Relaxed structures: Cmc21 WP2(010) on Im-3m W(110)

4 cells of WP2(010) on 9 of W(110), with [100] along [001]; the film is strained by +4.5% and −3.6% in the plane and −0.1% along its normal. The learned potential PET-MAD placed the film on the substrate, for up to three pairs of terminations. DFT then relaxed up to 6 Å on each side of the interface, with the rest of the substrate held and the rest of the film rigid, and the same atoms of each slab alone.

The interface (48 P and 78 W atoms), relaxed in r2SCAN+rVV10:
126
Lattice="1.8238 2.5792 0 -17.3257 10.3168 0 0 0 43.2" pbc="T T F"
W -1.823 1.292 7.418
W 0.913 1.292 7.418
W -5.47 3.872 7.418
W -2.735 3.872 7.418
W -9.118 6.451 7.418
W -6.382 6.451 7.418
W -12.765 9.03 7.418
W -10.03 9.03 7.418
W -13.677 11.609 7.418
W 0.001 0.001 9.569
W -3.646 2.58 9.569
W -0.911 2.58 9.569
W -7.294 5.16 9.569
W -4.558 5.16 9.569
W -10.941 7.739 9.569
W -8.206 7.739 9.569
W -14.589 10.318 9.569
W -11.853 10.318 9.569
W -1.824 1.29 11.797
W 0.912 1.29 11.797
W -5.471 3.869 11.797
W -2.736 3.869 11.797
W -9.119 6.448 11.797
W -6.383 6.448 11.797
W -12.766 9.027 11.797
W -10.031 9.027 11.797
W -13.678 11.606 11.797
W -0.003 0.003 14.009
W -3.665 2.572 14.041
W -0.926 2.572 14.03
W -10.927 7.739 14.043
W -14.586 10.322 14.012
W -11.836 10.316 14.012
W -7.301 5.156 14.061
W -4.574 5.153 14.052
W -8.204 7.738 14.053
W -1.835 1.253 16.24
W -12.754 9.06 16.201
W -16.392 11.602 16.226
W -13.649 11.627 16.213
W -5.503 3.843 16.279
W -2.759 3.831 16.298
W -9.13 6.467 16.273
W -10.035 9.062 16.316
W -6.405 6.448 16.352
W -0.941 2.518 18.443
W -17.261 10.279 18.381
W -11.87 10.406 18.386
W -3.622 2.503 18.495
W -4.611 5.117 18.477
W -8.269 7.809 18.468
W -14.603 10.396 18.502
W -7.336 5.168 18.611
W -11.005 7.818 18.605
P -5.109 3.474 20.243
P -8.983 6.407 20.246
P -12.901 9.242 20.164
P 0.563 2.972 20.296
W -15.134 9.494 21.09
W -9.269 8.578 21.39
W -1.531 2.401 21.509
W -5.376 5.534 21.451
P -2.082 4.845 21.591
P -7.744 5.352 21.626
P -15.713 11.8 21.561
P -11.644 8.435 21.664
P -13.705 10.123 23.046
P -5.851 3.873 23.23
P -9.766 6.971 23.203
P -0.162 3.252 23.264
W 0.375 0.612 23.441
W -3.453 3.937 23.424
W -7.346 7.082 23.434
W -11.275 10.206 23.426
P -14.797 11.279 24.565
P -1.371 4.304 24.672
P -7.076 4.894 24.664
P -10.964 8.05 24.652
P -0.333 1.329 25.739
P -4.208 4.553 25.739
P -8.084 7.777 25.739
P -13.783 8.421 25.739
W -0.614 3.512 26.923
W -6.314 4.157 26.923
W -10.189 7.381 26.923
W -14.065 10.605 26.923
P -3.025 3.442 27.184
P -6.9 6.666 27.184
P -10.776 9.89 27.184
P -16.475 10.535 27.184
P -1.091 1.836 28.749
P -4.966 5.06 28.749
P -8.842 8.284 28.749
P -14.541 8.929 28.749
W 1.322 1.906 29.006
W -2.554 5.13 29.006
W -8.253 5.775 29.006
W -12.128 8.998 29.006
P -2.274 2.951 30.194
P -6.149 6.175 30.194
P -10.025 9.399 30.194
P -15.724 10.044 30.194
P 0.547 2.627 31.3
P -5.152 3.272 31.3
P -9.028 6.496 31.3
P -12.903 9.72 31.3
W -1.534 2.247 32.526
W -5.41 5.471 32.526
W -9.285 8.695 32.526
W -14.985 9.34 32.526
P -2.116 4.749 32.692
P -7.815 5.394 32.692
P -11.69 8.618 32.692
P -15.566 11.842 32.692
W 0.407 0.611 34.429
W -3.468 3.835 34.429
W -7.344 7.059 34.429
W -11.219 10.283 34.429
P -0.216 3.131 34.462
P -5.916 3.776 34.462
P -9.791 7 34.462
P -13.667 10.224 34.462
P -1.514 4.327 35.828
P -7.213 4.972 35.828
P -11.089 8.196 35.828
P -14.964 11.42 35.828

The strained slab of Cmc21 WP2(010) alone (48 P and 24 W atoms), relaxed in r2SCAN+rVV10:
72
Lattice="1.8238 2.5792 0 -17.3257 10.3168 0 0 0 28.8" pbc="T T F"
P 0.539 2.658 6.556
P -5.16 3.303 6.556
P -9.036 6.527 6.556
P -12.911 9.751 6.556
W -1.464 2.174 7.887
W -5.339 5.398 7.887
W -9.215 8.622 7.887
W -14.914 9.267 7.887
P -2.085 4.717 7.993
P -7.785 5.361 7.993
P -11.66 8.585 7.993
P -15.535 11.809 7.993
P -0.137 3.119 9.65
P -5.836 3.764 9.65
P -9.712 6.988 9.65
P -13.587 10.212 9.65
W -3.425 3.812 9.85
W -7.301 7.036 9.85
W -11.176 10.26 9.85
W -16.876 10.905 9.85
P -1.323 4.191 11.078
P -7.022 4.836 11.078
P -10.898 8.06 11.078
P -14.773 11.284 11.078
P -0.276 1.283 12.174
P -4.151 4.507 12.174
P -8.027 7.731 12.174
P -13.726 8.376 12.174
W -0.557 3.467 13.358
W -6.256 4.111 13.358
W -10.132 7.335 13.358
W -14.007 10.559 13.358
P -2.968 3.397 13.62
P -6.843 6.621 13.62
P -10.719 9.845 13.62
P -16.418 10.489 13.62
P -1.034 1.791 15.184
P -4.909 5.015 15.184
P -8.785 8.239 15.184
P -14.484 8.884 15.184
W -2.496 5.085 15.442
W -8.196 5.729 15.442
W -12.071 8.953 15.442
W -15.947 12.177 15.442
P -2.216 2.906 16.63
P -6.092 6.13 16.63
P -9.967 9.354 16.63
P -15.667 9.999 16.63
P 0.604 2.582 17.735
P -5.095 3.227 17.735
P -8.97 6.451 17.735
P -12.846 9.675 17.735
W -1.477 2.201 18.961
W -5.353 5.426 18.961
W -9.228 8.649 18.961
W -14.927 9.294 18.961
P -2.058 4.704 19.128
P -7.758 5.349 19.128
P -11.633 8.573 19.128
P -15.509 11.797 19.128
P -0.159 3.086 20.897
P -5.858 3.731 20.897
W -3.411 3.79 20.865
P -9.734 6.955 20.897
W -7.287 7.014 20.865
P -13.609 10.179 20.897
W -11.162 10.238 20.865
W -16.861 10.883 20.865
P -1.457 4.282 22.263
P -7.156 4.927 22.263
P -11.031 8.151 22.263
P -14.907 11.375 22.263
